Relaxed surfaces of Y2Ir2Ge (Immm)

Miller indices refer to the conventional cell with roughly a = 4.2 Å, b = 5.8 Å, c = 8.4 Å. A slab's termination, or an adsorbate's site, needn't be the most stable one. Unless it was free, the lattice is the bulk crystal's, which may come from another functional.

A (001) slab (4 Ge, 8 Ir and 8 Y atoms), relaxed in r2SCAN:
20
Lattice="4.12 0 0 0 5.714 0 0 0 31.4716" pbc="T T F"
Y 0 0 7.87
Ge 0 2.857 9.239
Ir 2.06 1.42 9.298
Ir 2.06 4.294 9.298
Y 0 0 11.099
Y 2.06 2.857 11.881
Ir 0 1.516 13.555
Ir 0 4.198 13.555
Ge 2.06 0 13.738
Y 2.06 2.857 15.315
Y 0 0 16.156
Ge 0 2.857 17.734
Ir 2.06 1.341 17.917
Ir 2.06 4.373 17.917
Y 0 0 19.591
Y 2.06 2.857 20.373
Ge 2.06 0 22.233
Ir 0 1.437 22.173
Ir 0 4.277 22.173
Y 2.06 2.857 23.601

A (112) slab (6 Ge, 12 Ir and 12 Y atoms), relaxed in r2SCAN:
30
Lattice="5.5231 0 0 -1.419 6.9 0 0 0 29.6883" pbc="T T F"
Ir -0.658 5.88 8.027
Y 3.536 3.316 8.06
Ge 0.836 1.415 8.199
Y 2.183 6.504 8.598
Ir 0.73 3.779 8.858
Ir 2.432 1.713 10.198
Y -0.466 5.972 10.696
Ge 2.245 4.159 10.896
Y -0.394 2.396 11.173
Ir 2.34 6.635 11.53
Ir 3.801 4.45 12.915
Y 2.472 1.805 13.253
Ge 5.297 0.038 13.518
Y 1.097 5.119 13.805
Ir -0.289 2.497 14.171
Ir 1.301 0.359 15.517
Y 4.019 4.638 15.884
Ge 1.238 2.818 16.171
Y 4.063 1.051 16.435
Ir 1.316 5.306 16.773
Ir 2.776 3.122 18.158
Y 1.406 0.461 18.515
Ge 2.871 5.598 18.793
Y 0.059 3.785 18.992
Ir 4.103 1.144 19.491
Ir -1.137 5.978 20.83
Y 2.933 3.253 21.09
Ge 0.176 1.442 21.489
Y 1.58 6.44 21.628
Ir 0.251 3.876 21.661

A (101) slab (8 Ge, 16 Ir and 16 Y atoms), relaxed in r2SCAN:
40
Lattice="5.5231 0 0 -0.3884 9.7802 0 0 0 30.1327" pbc="T T F"
Ge 3.261 5.335 7.807
Y 3.302 2.115 8.511
Y 0.572 6.923 8.486
Ir 4.841 4.462 9.454
Ir 3.337 7.125 9.455
Ir 0.707 2.347 9.648
Ir 2.041 9.348 9.623
Y 4.809 9.6 10.582
Y 2.208 4.65 10.707
Ge 4.971 6.322 11.245
Ge 2.38 1.443 11.315
Y 5.068 3.05 12.145
Y 2.101 7.957 12.081
Ir 3.84 0.565 13.204
Ir 2.302 3.114 13.239
Ir 0.861 5.468 13.233
Ir 4.848 8.019 13.196
Y 3.672 5.567 14.329
Y 1.115 0.666 14.359
Ge 0.87 7.247 15.049
Ge 3.858 2.287 15.084
Y 1.056 3.967 15.804
Y 3.612 8.868 15.774
Ir 5.402 1.515 16.937
Ir 3.866 4.066 16.899
Ir 2.426 6.42 16.893
Ir 0.888 8.969 16.929
Y 5.182 6.485 17.988
Y 2.627 1.578 18.051
Ge 2.348 8.092 18.817
Ge 5.28 3.213 18.888
Y 2.52 4.884 19.426
Y 5.053 9.714 19.551
Ir 2.686 0.186 20.51
Ir 4.021 7.187 20.485
Ir 1.391 2.409 20.678
Ir -0.113 5.072 20.679
Y 4.156 2.611 21.646
Y 1.426 7.42 21.622
Ge 1.467 4.2 22.326

A (103) slab (12 Ge, 24 Ir and 24 Y atoms), relaxed in r2SCAN:
60
Lattice="8.0283 0 0 4.0668 10.6799 0 0 0 29.3169" pbc="T T F"
Ge 8.807 8.897 7.943
Y 3.646 4.701 8.585
Y 5.904 9.997 8.614
Ir 10.938 9.601 8.94
Ir 9.904 6.942 8.959
Y 5.133 1.113 9.147
Ir 7.969 1.462 9.095
Ir 9.006 4.243 9.118
Y 7.164 6.449 9.173
Ge 2.216 2.183 9.642
Ge 4.142 7.616 9.705
Y 7.094 3.403 10.93
Ir 4.11 3.105 10.985
Ir 5.041 5.645 10.973
Y 9.115 8.765 10.995
Ir 3.045 0.287 11.075
Ir 6.113 8.455 11.07
Y 0.03 0.009 11.403
Y 2.041 5.316 11.42
Ge 7.071 6.458 12.42
Ge 5.044 1.152 12.474
Y 4.245 7.568 13.241
Y 2.234 2.195 13.254
Ir 7.278 1.898 13.489
Ir 8.228 4.424 13.498
Ir 9.289 7.233 13.535
Ir 10.271 9.767 13.533
Y 5.233 4.126 13.687
Y 7.278 9.455 13.739
Ge 2.299 5.211 14.619
Ge 4.298 10.619 14.698
Y 5.326 1.025 15.63
Y 7.348 6.375 15.578
Ir 2.331 0.727 15.819
Ir 3.281 3.253 15.828
Ir 4.355 6.063 15.783
Ir 5.337 8.598 15.782
Y 8.325 2.956 16.063
Y 10.381 8.263 16.076
Ge 5.515 3.999 16.843
Ge 7.555 9.372 16.896
Y 2.501 5.141 17.914
Y 4.557 10.515 17.897
Ir 7.514 4.863 18.242
Ir 8.512 7.375 18.247
Ir 6.449 2.046 18.332
Y 5.511 7.065 18.322
Ir 9.584 10.186 18.344
Y 3.465 1.747 18.387
Ge 10.483 8.215 19.612
Ge 8.343 2.967 19.675
Y 7.461 9.382 20.144
Ir 1.553 0.908 20.199
Ir 2.59 3.689 20.222
Y 5.426 4.037 20.17
Ir 3.687 6.229 20.377
Ir 4.721 8.888 20.358
Y 6.913 0.449 20.732
Y 8.722 5.833 20.703
Ge 5.818 6.934 21.374
